Relaxed structures: Pa-3 MgSe2(100) on Pm-3m BaSnO3(100)

2 cells of MgSe2(100) on 5 of BaSnO3(100), with [01-1] along [012]; the film is strained by +1.2% and +1.2% in the plane and −0.6% along its normal. The learned potential PET-MAD placed the film on the substrate, for up to three pairs of terminations. DFT then relaxed up to 6 Å on each side of the interface, with the rest of the substrate held and the rest of the film rigid, and the same atoms of each slab alone.

The interface (25 Ba, 24 Mg, 75 O, 48 Se and 25 Sn atoms), relaxed in r2SCAN+rVV10:
197
Lattice="4.1233 8.2465 0 -8.2465 4.1233 0 0 0 51.84" pbc="T T F"
O -2.065 2.06 6.803
O -6.188 6.183 6.803
O -2.065 6.183 6.803
O 2.059 6.183 6.803
O -2.065 10.307 6.803
Ba -8.245 4.122 6.927
Ba -4.122 4.122 6.927
Ba 0.001 4.122 6.927
Ba -4.122 8.245 6.927
Ba 0.001 8.245 6.927
Sn -2.063 2.059 8.842
Sn -6.186 6.183 8.842
Sn -2.063 6.183 8.842
Sn 2.061 6.183 8.842
Sn -2.063 10.306 8.842
O 0 2.06 8.863
O -6.184 4.122 8.864
O -2.061 4.122 8.864
O -4.123 6.183 8.863
O 0 6.183 8.863
O -6.184 8.245 8.864
O -2.061 8.245 8.864
O 2.062 8.245 8.864
O -4.123 10.307 8.863
O 0 10.307 8.863
O -2.063 2.062 10.913
Ba -4.126 4.12 10.942
Ba -0.003 4.12 10.942
O -6.186 6.185 10.913
O -2.063 6.185 10.913
O 2.061 6.185 10.913
Ba -4.126 8.244 10.942
Ba -0.002 8.244 10.942
Ba 4.121 8.244 10.942
O -2.063 10.309 10.913
O -4.123 2.062 12.976
Sn -2.062 2.062 12.976
O 0 2.062 12.976
O -6.185 4.123 12.976
O -2.062 4.123 12.976
O 2.062 4.123 12.976
Sn -6.185 6.185 12.976
O -4.123 6.185 12.976
Sn -2.062 6.185 12.976
O 0 6.185 12.976
Sn 2.062 6.185 12.976
O -2.062 8.247 12.976
O 2.062 8.246 12.976
O -4.123 10.308 12.976
Sn -2.062 10.308 12.976
Ba 0 0 15.037
O -2.062 2.062 15.037
Ba -4.123 4.123 15.037
Ba 0 4.123 15.037
O -6.185 6.185 15.037
O -2.062 6.185 15.037
O 2.062 6.185 15.037
Ba -4.123 8.246 15.037
Ba 0 8.246 15.037
O -2.062 10.308 15.037
O -4.123 2.062 17.099
Sn -2.062 2.062 17.099
O 0 2.062 17.099
O -6.185 4.123 17.099
O -2.062 4.123 17.099
O 2.062 4.123 17.099
Sn -6.185 6.185 17.099
O -4.123 6.185 17.099
Sn -2.062 6.185 17.099
O 0 6.185 17.099
Sn 2.062 6.185 17.099
O -2.062 8.247 17.099
O 2.062 8.246 17.099
O -4.123 10.308 17.099
Sn -2.062 10.308 17.099
Ba 0 0 19.161
O -2.062 2.062 19.161
Ba -4.123 4.123 19.161
Ba 0 4.123 19.161
O -6.185 6.185 19.161
O -2.062 6.185 19.161
O 2.062 6.185 19.161
Ba -4.123 8.246 19.161
Ba 0 8.246 19.161
O -2.062 10.308 19.161
Sn -2.061 2.08 21.224
O -0.008 2.051 21.235
O -6.183 4.12 21.223
O -2.05 4.13 21.174
O 2.049 4.133 21.207
Sn -6.186 6.189 21.214
O -4.117 6.19 21.202
Sn -2.067 6.175 21.22
O 0.01 6.2 21.247
Sn 2.076 6.175 21.226
O -2.059 8.234 21.228
O 2.061 8.247 21.24
O -4.126 10.302 21.179
Sn -2.075 10.308 21.218
O -0.009 10.306 21.2
Ba 0.006 8.257 23.148
O -6.124 6.231 23.228
O -2.16 2.166 23.286
Ba -4.141 4.134 23.27
Ba 0.016 4.15 23.307
O -2.082 6.087 23.307
O 2.182 6.158 23.337
Ba -4.127 8.216 23.321
Ba 4.112 8.236 23.262
O -2.139 10.273 23.281
O -0.011 2.05 24.924
O -6.158 4.114 25.029
O -4.164 6.22 25.223
O 2.012 4.073 25.285
Sn -6.236 6.144 25.281
O -0.04 6.381 25.31
O 1.893 8.214 25.344
O -1.871 8.316 25.255
O 0.071 10.136 25.343
Sn -2.02 10.371 25.343
Sn -1.98 2.06 25.352
Sn 2.06 6.103 25.402
Sn -2.139 6.212 25.359
O -1.893 4.14 25.771
O -4.064 10.31 25.817
Mg -0.007 8.255 26.237
Se -7.613 5.049 27.73
Mg -1.772 4.193 27.846
Se -4.461 4.317 27.907
Mg -3.925 10.54 27.851
Se 1.698 6.512 28.02
Se -1.741 6.813 27.97
Se -1.622 1.639 28.099
Se -1.315 10.415 28.192
Se 0.865 4.472 28.908
Mg -5.767 6.429 28.862
Se -3.635 7.913 28.888
Se -2.642 4.54 30.729
Se -4.646 10.873 30.746
Se -0.174 7.474 30.857
Se -6.388 5.413 31.102
Mg -2.759 7.289 31.533
Mg -4.801 3.224 31.637
Mg 1.264 5.319 31.552
Mg -0.787 1.092 31.692
Se -0.912 3.763 32.21
Se 0.721 9.217 32.201
Se -2.92 10.024 32.172
Se -5.417 7.234 32.295
Se 0.169 0.719 34.1
Se -4.386 4.098 34.099
Se 1.799 6.159 34.099
Se -1.893 6.904 34.1
Mg -1.736 4.25 34.778
Mg -5.863 6.315 34.779
Mg 0.322 8.377 34.779
Mg -3.798 10.435 34.778
Se -1.583 1.598 35.456
Se 0.916 4.41 35.453
Se -3.645 7.782 35.456
Se -1.146 10.595 35.453
Se -2.611 4.693 37.3
Se -6.301 5.437 37.302
Se -0.116 7.498 37.302
Se -4.673 10.878 37.3
Mg -0.704 1.161 37.978
Mg -4.825 3.22 37.978
Mg 1.36 5.281 37.978
Mg -2.766 7.346 37.978
Se -0.86 3.815 38.657
Se -5.417 7.187 38.658
Se 0.768 9.248 38.658
Se -2.922 10 38.657
Se 0.169 0.719 40.504
Se -4.386 4.098 40.503
Se 1.799 6.159 40.503
Se -1.893 6.904 40.504
Mg -1.768 4.274 41.224
Mg -5.874 6.275 41.221
Mg 0.311 8.336 41.221
Mg -3.829 10.459 41.224
Se -1.619 1.601 41.804
Se 0.897 4.38 41.8
Se -3.68 7.786 41.804
Se -1.165 10.565 41.8
Se -2.533 4.71 43.843
Se -6.222 5.456 43.843
Se -0.037 7.518 43.843
Se -4.595 10.895 43.843
Mg -0.714 1.276 44.22
Mg -4.758 3.116 44.219
Mg 1.427 5.178 44.219
Mg -2.776 7.461 44.22
Se -0.711 3.815 45.123
Se -5.302 7.261 45.124
Se 0.883 9.323 45.124
Se -2.773 10 45.123

The strained slab of Pa-3 MgSe2(100) alone (24 Mg and 48 Se atoms), relaxed in r2SCAN+rVV10:
72
Lattice="4.1233 8.2465 0 -8.2465 4.1233 0 0 0 30.72" pbc="T T F"
Se 0.279 0.698 6.629
Se -4.31 4.146 6.626
Se 1.875 6.208 6.625
Se -1.781 6.884 6.628
Mg -1.783 4.345 7.532
Mg -5.829 6.184 7.533
Mg 0.357 8.247 7.533
Mg -3.846 10.53 7.532
Se -1.544 1.595 7.905
Se 0.954 4.401 7.904
Se -3.606 7.779 7.905
Se -1.108 10.586 7.904
Se -2.684 4.664 9.945
Se -6.361 5.391 9.949
Se -0.176 7.453 9.949
Se -4.746 10.849 9.945
Mg -0.783 1.156 10.52
Mg -4.884 3.158 10.52
Mg 1.301 5.22 10.52
Mg -2.844 7.341 10.52
Se -0.896 3.785 11.254
Se -5.463 7.167 11.259
Se 0.722 9.229 11.259
Se -2.958 9.971 11.254
Se 0.109 0.686 13.071
Se -4.446 4.064 13.07
Se 1.739 6.126 13.07
Se -1.952 6.871 13.071
Mg -1.796 4.217 13.749
Mg -3.858 10.402 13.749
Mg -5.922 6.282 13.751
Mg 0.263 8.343 13.751
Se -1.643 1.564 14.427
Se 0.856 4.377 14.425
Se -3.704 7.749 14.427
Se -1.205 10.561 14.425
Se -2.671 4.659 16.271
Se -6.361 5.403 16.273
Se -0.176 7.465 16.273
Se -4.732 10.844 16.271
Mg -0.763 1.127 16.949
Mg -4.885 3.186 16.949
Mg 1.3 5.248 16.949
Mg -2.825 7.312 16.949
Se -0.92 3.781 17.628
Se -5.477 7.153 17.629
Se 0.708 9.215 17.629
Se -2.982 9.966 17.628
Se 0.109 0.686 19.475
Se -4.446 4.064 19.474
Se 1.739 6.126 19.474
Se -1.952 6.871 19.475
Mg -1.827 4.241 20.195
Mg -5.933 6.241 20.192
Mg 0.252 8.303 20.192
Mg -3.889 10.426 20.195
Se -1.678 1.568 20.775
Se 0.837 4.346 20.771
Se -3.74 7.753 20.775
Se -1.225 10.531 20.771
Se -2.593 4.676 22.815
Se -6.282 5.423 22.814
Se -0.097 7.485 22.814
Se -4.654 10.861 22.815
Mg -0.774 1.243 23.191
Mg -4.818 3.083 23.19
Mg 1.367 5.144 23.19
Mg -2.835 7.428 23.191
Se -0.771 3.782 24.093
Se -5.362 7.228 24.095
Se 0.823 9.29 24.095
Se -2.833 9.967 24.093

The interface (25 Ba, 24 Mg, 75 O, 48 Se and 25 Sn atoms), relaxed in r2SCAN+rVV10:
197
Lattice="4.1233 8.2465 0 -8.2465 4.1233 0 0 0 53.76" pbc="T T F"
Sn -2.063 2.06 7.442
O -0.001 2.059 7.423
O -6.182 4.122 7.423
O -2.059 4.122 7.423
Sn -6.187 6.184 7.442
O -4.124 6.182 7.423
Sn -2.063 6.184 7.442
O -0.001 6.182 7.423
Sn 2.06 6.184 7.442
O -6.182 8.245 7.423
O -2.059 8.245 7.423
O 2.064 8.245 7.423
O -4.124 10.306 7.423
Sn -2.063 10.307 7.442
O -0.001 10.306 7.423
Ba -4.125 4.12 9.414
Ba -0.002 4.12 9.414
Ba -4.125 8.243 9.414
Ba -0.002 8.243 9.414
Ba 4.122 8.243 9.414
O -2.062 2.061 9.468
O -6.185 6.184 9.468
O -2.062 6.184 9.468
O 2.062 6.184 9.468
O -2.062 10.307 9.468
O -4.123 2.061 11.524
Sn -2.061 2.06 11.53
O 0.001 2.061 11.524
O -6.183 4.122 11.525
O -2.059 4.122 11.525
Sn -6.184 6.183 11.53
O -4.123 6.184 11.524
Sn -2.061 6.183 11.53
O 0.001 6.184 11.524
Sn 2.062 6.183 11.53
O -6.183 8.245 11.525
O -2.059 8.245 11.525
O 2.064 8.245 11.525
O -4.122 10.308 11.524
Sn -2.061 10.306 11.53
Ba 0 0 13.584
O -2.062 2.062 13.584
Ba -4.123 4.123 13.584
Ba 0 4.123 13.584
O -6.185 6.185 13.584
O -2.062 6.185 13.584
O 2.062 6.185 13.584
Ba -4.123 8.246 13.584
Ba 0 8.246 13.584
O -2.062 10.308 13.584
O -4.123 2.062 15.646
Sn -2.062 2.062 15.646
O 0 2.062 15.646
O -6.185 4.123 15.646
O -2.062 4.123 15.646
O 2.062 4.123 15.646
Sn -6.185 6.185 15.646
O -4.123 6.185 15.646
Sn -2.062 6.185 15.646
O 0 6.185 15.646
Sn 2.062 6.185 15.646
O -2.062 8.247 15.646
O 2.062 8.246 15.646
O -4.123 10.308 15.646
Sn -2.062 10.308 15.646
Ba 0 0 17.708
O -2.062 2.062 17.708
Ba -4.123 4.123 17.708
Ba 0 4.123 17.708
O -6.185 6.185 17.708
O -2.062 6.185 17.708
O 2.062 6.185 17.708
Ba -4.123 8.246 17.708
Ba 0 8.246 17.708
O -2.062 10.308 17.708
O -4.123 2.062 19.769
Sn -2.062 2.062 19.769
O 0 2.062 19.769
O -6.185 4.123 19.769
O -2.062 4.123 19.769
O 2.062 4.123 19.769
Sn -6.185 6.185 19.769
O -4.123 6.185 19.769
Sn -2.062 6.185 19.769
O 0 6.185 19.769
Sn 2.062 6.185 19.769
O -2.062 8.247 19.769
O 2.062 8.246 19.769
O -4.123 10.308 19.769
Sn -2.062 10.308 19.769
Ba -0.002 0.003 21.813
O -2.061 2.062 21.829
Ba -4.128 4.12 21.811
Ba -0.001 4.119 21.812
O -6.2 6.185 21.834
O -2.066 6.185 21.823
O 2.061 6.181 21.825
Ba -4.127 8.245 21.812
Ba -0.003 8.25 21.809
O -2.059 10.31 21.831
Sn -2.067 2.064 23.913
O -0.001 2.067 23.919
O -6.197 4.123 23.887
O -2.064 4.11 23.858
O 2.047 4.124 23.895
Sn -6.186 6.184 23.92
O -4.128 6.193 23.855
Sn -2.064 6.172 23.894
O -0.003 6.181 23.852
Sn 2.057 6.194 23.898
O -2.056 8.243 23.88
O 2.058 8.26 23.856
O -4.133 10.296 23.858
Sn -2.076 10.309 23.913
O -0.013 10.311 23.895
Ba -4.123 4.131 25.818
Ba 0.036 4.155 25.829
Ba -4.109 8.239 25.812
Ba -0.027 8.241 25.797
Ba 4.098 8.243 25.838
O -2.055 6.129 25.916
O 2.03 6.239 25.923
O -2.076 2.056 25.966
O -6.138 6.183 25.969
O -2.12 10.298 25.958
Se -3.549 2.405 28.694
Se 0.149 1.706 28.845
Se -1.956 7.959 28.843
Se -5.586 8.592 28.941
Mg -1.431 3.726 29.71
Mg -5.588 6.031 29.692
Mg 0.605 8.141 29.744
Mg -3.413 10.007 29.736
Se -5.326 3.299 30.106
Se 0.764 5.373 30.073
Se -2.865 6.096 30.058
Se 3.303 8.169 30.127
Se -1.939 2.955 32.147
Se -6.509 6.363 32.131
Se -0.327 8.442 32.143
Se -4.009 9.17 32.132
Mg -4.612 2.868 32.737
Mg 1.561 4.912 32.722
Mg -2.545 6.924 32.712
Mg -0.457 0.727 32.752
Se -1.063 4.747 33.447
Se -4.736 5.492 33.458
Se 1.444 7.539 33.456
Se -3.111 10.925 33.471
Se -0.034 1.643 35.289
Se -3.726 2.388 35.29
Se -2.096 7.828 35.289
Se -5.787 8.573 35.29
Mg -1.511 3.861 35.97
Mg -5.631 5.919 35.968
Mg 0.553 7.981 35.968
Mg -3.573 10.045 35.97
Se -5.478 3.267 36.646
Se 0.707 5.328 36.646
Se -2.979 6.079 36.644
Se 3.206 8.14 36.644
Se -1.95 2.982 38.493
Se -6.506 6.362 38.49
Se -0.321 8.423 38.49
Se -4.011 9.167 38.493
Mg -0.473 0.765 39.169
Mg -4.599 2.83 39.169
Mg 1.586 4.891 39.169
Mg -2.535 6.95 39.169
Se -1.065 4.732 39.848
Se -4.755 5.484 39.848
Se 1.43 7.545 39.848
Se -3.127 10.917 39.848
Se -0.034 1.643 41.694
Se -3.726 2.388 41.695
Se -2.096 7.828 41.694
Se -5.787 8.573 41.695
Mg -1.522 3.82 42.412
Mg -5.663 5.943 42.414
Mg 0.522 8.005 42.414
Mg -3.584 10.005 42.412
Se -5.514 3.27 42.995
Se 0.671 5.332 42.995
Se -2.998 6.049 42.99
Se 3.186 8.11 42.99
Se -1.871 3.002 45.033
Se -6.428 6.379 45.034
Se -0.243 8.44 45.034
Se -3.932 9.187 45.033
Mg -0.407 0.661 45.409
Mg -4.609 2.945 45.41
Mg 1.576 5.007 45.41
Mg -2.469 6.846 45.409
Se -0.951 4.807 46.314
Se -4.606 5.484 46.313
Se 1.579 7.546 46.313
Se -3.012 10.992 46.314
